Relaxed surfaces of HNd2Cd2Ba2 (I-4)

Miller indices refer to the conventional cell with roughly a = 5.7 Å, c = 27.6 Å. A slab's termination, or an adsorbate's site, needn't be the most stable one. Unless it was free, the lattice is the bulk crystal's, which may come from another functional.

A (001) slab (4 Ba, 4 Cd, 2 H and 4 Nd atoms, net moment 2.6 μB), relaxed in r2SCAN+rVV10 with the first 7 atoms held:
14
Lattice="5.6954 0 0 0 5.6954 0 0 0 27.786" pbc="T T F"
Cd 1.434 1.378 11.983
Cd 4.261 4.318 11.983
Nd 4.263 1.46 13.583
Nd 1.432 4.236 13.583
H 2.848 2.848 14.788
Nd 1.46 1.432 15.993
Nd 4.236 4.263 15.993
H 4.271 4.273 9.089
Ba 4.275 1.433 9.653
Ba 1.422 4.261 9.652
Cd 4.311 1.417 17.622
Cd 1.385 4.278 17.622
Ba 1.437 1.425 19.83
Ba 4.259 4.27 19.817

A (101) slab (8 Ba, 8 Cd, 4 H and 8 Nd atoms, net moment 2.8 μB), relaxed in r2SCAN+rVV10 with the first 11 atoms held:
28
Lattice="5.6954 0 0 -2.8477 14.0669 0 0 0 26.2157" pbc="T T F"
Cd -1.378 9.881 11.204
Nd 1.46 11.447 11.529
H 2.848 5.592 11.781
Nd -1.432 13.813 11.99
Cd 4.282 1.296 12.394
Ba 1.486 3.567 12.738
Ba 4.195 7.069 13.478
Cd 1.378 9.301 14.013
Nd -1.46 10.867 14.335
Nd 1.432 13.222 14.849
Cd 1.414 0.738 15.093
Ba -1.404 8.603 7.669
Cd 1.446 10.637 8.471
Nd -1.404 12.099 8.941
Nd 4.225 0.286 9.436
Cd 1.354 1.84 9.614
Ba 4.142 4.235 9.844
H 2.819 12.931 10.446
Ba 1.51 7.62 10.682
Ba 4.251 3.009 15.777
H 2.829 11.755 15.903
H 1.374 3.733 16.505
Ba 1.403 6.451 16.676
Cd -1.467 8.797 16.729
Nd 1.394 10.358 16.942
Nd -1.434 12.664 17.395
Cd 4.26 0.049 17.891
Ba 1.382 2.186 18.598

A (114) slab (12 Ba, 12 Cd, 6 H and 12 Nd atoms, net moment 5.1 μB), relaxed in r2SCAN+rVV10 with the first 14 atoms held:
42
Lattice="8.0546 0 0 4.0273 15.9575 0 0 0 25.6487" pbc="T T F"
Nd 8.035 2.041 11.431
Nd 4.047 2.073 11.377
Nd 6.009 14.927 11.909
Nd 10.1 14.907 11.942
H 0 0 12.534
Cd 8.015 12.533 12.835
Cd 4.067 12.507 12.878
Ba 4.125 5.423 13.36
Ba 7.956 5.412 13.378
Ba 10.058 9.573 13.352
Ba 6.052 9.474 13.522
Cd 2.039 2.441 13.915
Cd 6.016 2.401 13.984
H 6.041 6.962 14.272
Nd 8.071 3.764 8.115
Nd 4.006 3.888 8.112
Nd 1.999 0.847 8.581
Nd 6.068 0.892 8.581
H 4.018 1.872 9.047
Cd 3.962 14.467 9.485
Cd 8.115 14.509 9.536
Ba 8.133 7.428 9.758
Ba 6.032 11.722 9.794
Ba 3.968 7.496 9.895
Ba 10.053 11.523 9.871
Cd 6.054 4.526 10.433
Cd 2.004 4.504 10.492
H 10.028 9.007 10.67
Nd 0.036 0.04 14.778
Nd 8.007 15.938 14.848
Nd 6.079 12.909 15.43
Nd 10.026 12.975 15.358
H 2.008 5.004 15.646
H 8.046 13.93 15.94
Cd 3.892 10.333 16.087
Cd 8.179 10.316 16.106
Ba 3.971 3.234 16.818
Ba 8.137 3.315 16.805
Ba 6.032 7.492 16.788
Ba 1.997 7.337 17.041
Cd 6.162 0.1 17.219
Cd 1.878 0.047 17.263

A (001) slab (8 Ba, 8 Cd, 4 H and 8 Nd atoms, net moment 2.5 μB), relaxed in r2SCAN+rVV10 with the first 10 atoms held:
28
Lattice="5.6954 0 0 0 11.3909 0 0 0 29.5756" pbc="T T F"
Nd 1.46 1.432 13.583
Nd 4.236 4.263 13.583
Nd 1.46 7.128 13.583
Nd 4.236 9.958 13.583
H 2.848 2.848 14.788
H 2.848 8.543 14.788
Nd 4.263 1.46 15.993
Nd 1.432 4.236 15.993
Nd 4.263 7.155 15.993
Nd 1.432 9.931 15.993
H 4.262 1.424 9.015
Ba 1.425 1.423 9.668
Ba 4.256 4.138 9.709
Ba 1.431 7.122 9.716
Ba 4.253 10.1 9.704
Cd 1.381 4.263 11.923
Cd 4.31 7.11 11.939
Cd 1.382 9.992 11.93
Cd 4.317 1.416 12.11
Cd 1.414 1.382 17.466
Cd 1.416 7.076 17.638
Cd 4.28 10.025 17.645
Cd 4.28 4.296 17.653
Ba 4.272 1.434 19.907
Ba 1.424 4.131 19.867
Ba 4.273 7.138 19.859
Ba 1.428 10.094 19.872
H 1.43 1.42 20.56

A (116) slab (16 Ba, 16 Cd, 8 H and 16 Nd atoms, net moment 9 μB), relaxed in r2SCAN+rVV10 with the first 28 atoms held:
56
Lattice="8.0546 0 0 0 18.3231 0 0 0 26.0919" pbc="T T F"
Cd 2.039 2.135 10.928
Ba 4.125 5.168 10.948
Cd 6.016 2.082 10.988
Ba 7.956 5.154 10.964
Nd 6.009 14.774 11.327
Nd 2.045 14.749 11.356
Nd 0.019 17.922 11.394
Nd 4.008 17.881 11.441
Ba 2.003 9.244 11.729
Cd 4.067 12.215 11.82
Cd 8.015 12.248 11.782
Ba 6.052 9.115 11.876
H 6.041 6.506 12.136
H 4.027 15.668 12.136
Ba 0.098 2.512 13.976
Ba 3.929 2.498 13.992
Cd 1.988 17.75 14.016
Cd 6.066 17.802 13.956
Nd 1.982 12.119 14.355
Nd 6.072 12.093 14.384
Nd 4.047 15.267 14.421
Nd 8.035 15.225 14.469
Ba 6.03 6.588 14.757
Cd 0.04 9.559 14.848
Cd 3.987 9.593 14.81
Ba 2.024 6.459 14.904
H 2.014 3.851 15.164
H 0 13.012 15.164
Ba 0.099 7.764 7.77
Ba 3.937 7.863 7.847
Cd 5.992 4.789 8.138
Cd 2.062 4.761 8.238
Nd 4.056 2.072 8.45
Nd 2.028 17.349 8.411
Nd 6.04 17.302 8.406
Nd 8.026 2.14 8.487
Ba 2.001 11.775 8.693
Ba 6.044 11.966 8.661
Cd 0.055 14.84 8.92
Cd 3.972 14.802 8.865
H 1.964 9.105 8.987
H 8.05 18.234 9.061
H 6.01 1.761 16.11
Cd 6.022 15.144 16.914
Cd 2.026 15.191 16.879
Ba 4.102 18.183 17.023
Ba 7.973 18.183 17.021
Nd 5.982 9.628 17.31
Nd 2.069 9.572 17.357
Nd 0.023 12.69 17.385
Nd 3.995 12.657 17.399
Cd 4.122 6.863 17.585
Cd 7.959 6.929 17.574
Ba 2.005 3.975 17.741
Ba 6.04 3.817 17.932
H 4.023 10.499 18.266

A (112) slab (12 Ba, 12 Cd, 6 H and 12 Nd atoms, net moment 4.3 μB), relaxed in r2SCAN+rVV10 with the first 18 atoms held:
42
Lattice="8.0546 0 0 0 14.3522 0 0 0 27.1003" pbc="T T F"
Cd 2.039 0.443 11.393
Cd 6.016 0.42 11.469
Cd 0.04 8.828 11.814
Cd 3.987 8.842 11.765
Nd 0.019 12.693 12.885
Nd 4.008 12.675 12.945
Ba 6.03 6.096 12.985
Ba 2.024 6.041 13.173
Ba 0.098 2.071 13.997
Ba 3.929 2.065 14.018
Nd 2.045 9.8 14.19
Nd 6.009 9.811 14.153
H 2.014 3.786 14.51
H 4.027 10.962 14.51
Cd 1.988 13.643 15.335
Cd 6.066 13.665 15.258
Cd 8.015 7.712 15.631
Cd 4.067 7.698 15.68
Cd 7.741 10.428 7.992
Cd 4.301 10.399 8.067
Ba 1.991 7.59 8.951
Ba 6.034 7.266 9.205
Nd 4.041 13.607 9.232
Nd 8.024 13.688 9.216
Ba 4.106 3.188 10.013
Ba 8.005 3.252 10.134
Nd 1.986 10.952 10.317
H 6.02 4.949 10.451
Nd 6.066 10.923 10.52
H 0.007 12.066 10.7
Nd 4.036 11.587 16.654
Ba 1.985 4.935 16.822
Nd 0.004 11.53 16.779
Ba 6.036 4.869 17.348
Nd 2.006 8.807 17.87
Nd 6.056 8.832 17.892
Ba 4.094 0.912 18.017
Ba 7.976 0.75 18.077
H 0.012 9.797 18.28
H 6.091 2.478 18.551
Cd 5.82 12.112 19.092
Cd 2.236 12.169 19.077

A (118) slab (16 Ba, 16 Cd, 8 H and 16 Nd atoms, net moment 8.6 μB), relaxed in r2SCAN+rVV10 with the first 28 atoms held:
56
Lattice="8.0546 0 0 4.0273 21.196 0 0 0 24.9732" pbc="T T F"
H 6.041 11.899 10.53
Ba 10.058 14.667 10.517
Ba 6.052 14.518 10.645
Nd 6.009 20.198 10.91
Nd 10.1 20.169 10.935
Cd 4.067 17.594 11.032
Cd 8.015 17.633 10.999
Cd 6.066 4.685 11.326
Nd 4.047 2.108 11.425
Cd 1.988 4.624 11.378
Nd 8.035 2.06 11.466
Ba 3.929 7.667 11.794
Ba 8.153 7.683 11.78
H 4.027 20.967 11.838
H 2.014 8.838 13.147
Ba 6.03 11.606 13.135
Ba 10.079 11.457 13.262
Nd 10.037 17.137 13.527
Cd 8.095 14.534 13.65
Cd 3.987 14.572 13.617
Nd 6.072 17.108 13.552
Cd 2.039 1.624 13.944
Cd 6.016 1.563 13.996
Nd 4.047 20.243 14.043
Nd 8.035 20.196 14.084
Ba 4.125 4.623 14.398
Ba 7.956 4.606 14.411
H 8.055 17.906 14.456
Ba 5.983 17.564 8.01
Ba 10.134 17.637 7.986
Nd 2.018 1.894 8.397
Nd 6.033 1.88 8.379
Cd 4.031 20.503 8.441
Cd 8.055 20.512 8.505
H 4.013 15.795 8.759
Nd 4.018 5.007 8.878
Nd 8.072 4.959 8.857
Cd 1.981 7.679 8.932
Cd 6.079 7.645 9.042
Ba 4.145 10.697 9.097
Ba 7.961 10.784 9.086
H 4.032 2.723 9.168
H 6.025 6.613 13.867
Ba 2.02 8.588 15.727
Ba 6.058 8.315 15.935
Cd 4.171 11.439 15.978
Cd 7.916 11.496 15.996
Nd 5.984 14.23 16.085
Nd 10.128 14.153 16.13
Cd 6.018 19.74 16.501
Cd 10.087 19.771 16.47
Nd 4.003 17.194 16.608
Nd 8.079 17.219 16.596
Ba 4.013 1.403 17.013
Ba 8.059 1.433 16.994
H 4.025 14.933 17.164

A (105) slab (12 Ba, 12 Cd, 6 H and 12 Nd atoms, net moment 2.8 μB), relaxed in r2SCAN+rVV10 with the first 25 atoms held:
42
Lattice="5.6954 0 0 -2.8477 19.8117 0 0 0 31.669" pbc="T T F"
Ba -1.347 10.451 12.228
Nd 1.415 18.997 12.73
Nd 1.388 15.243 13.008
Ba 1.362 3.858 13.626
Cd 1.47 12.098 13.826
Cd 1.434 0.239 13.936
Ba 1.347 8.493 14.122
Nd -1.415 16.899 14.76
H 0 15.064 14.859
Nd -1.388 13.209 14.977
Ba 4.333 1.922 15.499
H 0 4.135 15.849
Cd 4.225 10.036 15.82
Cd 1.414 18.07 15.852
Ba 4.348 6.358 16.188
Nd 1.415 14.904 16.69
Nd 1.388 11.15 16.969
Ba -1.486 19.577 17.586
Cd 1.47 8.005 17.786
Cd -1.414 15.957 17.896
Ba 1.347 4.4 18.082
Nd -1.415 12.806 18.72
H 0 10.97 18.819
Nd 4.307 9.115 18.937
Ba 1.486 17.641 19.459
Ba -1.461 15.052 8.046
Cd -1.496 18.538 8.129
Nd 1.347 19.079 9.21
Cd 1.387 16.029 9.907
Ba 1.421 12.517 10.209
Nd 1.362 1.016 10.869
H -0.048 19.082 10.966
Nd -1.466 17.264 11.08
Cd -1.454 14.058 11.756
Cd 4.201 2.226 11.953
Cd 1.414 14.004 19.715
H -1.405 18.08 19.986
Nd 1.474 10.996 20.533
Ba -1.396 15.706 21.398
Cd -1.365 11.997 21.766
H 1.458 15.987 21.95
Ba 1.452 13.6 23.307

A (105) slab (20 Ba, 20 Cd, 10 H and 20 Nd atoms, net moment 6.7 μB), relaxed in r2SCAN+rVV10 with the first 25 atoms held:
70
Lattice="5.6954 0 0 -2.8477 19.8117 0 0 0 39.5893" pbc="T T F"
Ba 4.348 6.358 16.188
Nd 1.415 14.904 16.69
Nd 1.388 11.15 16.969
Ba -1.486 19.577 17.586
Cd 1.47 8.005 17.786
Cd -1.414 15.957 17.896
Ba 1.347 4.4 18.082
Nd -1.415 12.806 18.72
H 0 10.97 18.819
Nd 4.307 9.115 18.937
Ba 1.486 17.641 19.459
H 0 0.041 19.809
Cd 4.225 5.943 19.781
Cd 1.414 13.977 19.812
Ba 4.348 2.265 20.148
Nd 1.415 10.811 20.65
Nd 1.388 7.056 20.929
Ba -1.486 15.483 21.546
Cd 1.47 3.911 21.746
Cd -1.414 11.864 21.856
Ba 1.347 0.307 22.042
Nd 4.28 8.713 22.68
H 0 6.877 22.779
Nd 4.307 5.022 22.897
Ba 1.486 13.547 23.419
Ba -1.503 15.116 8.039
Cd -1.493 18.605 8.178
Nd 1.347 19.048 9.327
Cd 1.348 15.987 9.968
Ba 1.414 12.498 10.172
Nd 1.35 0.975 10.909
Nd -1.495 17.231 11.123
H -0.06 19.036 11.077
Cd -1.427 14.028 11.698
Cd 4.173 2.154 11.974
Ba -1.419 10.436 12.21
Nd 1.402 18.91 12.858
Nd 1.417 15.164 13.053
Ba 1.265 4.064 13.377
Cd 1.428 12.002 13.778
Cd 1.414 0.331 13.975
Ba 1.442 8.519 14.26
Nd -1.416 16.914 14.767
Nd -1.422 13.206 14.921
H -0.02 15.049 14.864
Ba 4.306 1.957 15.525
H 0.031 4.176 15.688
Cd 4.244 10.057 15.805
Cd 1.414 18.048 15.928
Cd 4.207 1.828 23.685
Cd 1.434 9.893 23.828
Ba 1.428 17.979 23.938
H 2.898 15.773 23.974
Nd 1.458 6.713 24.546
Nd 1.382 2.889 24.841
Ba -1.397 11.269 25.572
Cd 4.321 7.586 25.712
Cd -1.453 19.581 25.668
Ba -1.692 16.084 26.263
H -0.061 2.681 26.637
Nd 4.204 4.5 26.596
Nd 4.25 0.872 26.69
Cd 1.341 5.635 27.54
Ba 1.436 9.265 27.552
H 4.28 9.744 27.998
Nd 1.403 2.602 28.369
Ba 4.247 7.299 29.284
Cd 4.262 3.606 29.604
H 1.412 7.61 29.903
Ba 1.395 5.182 31.15
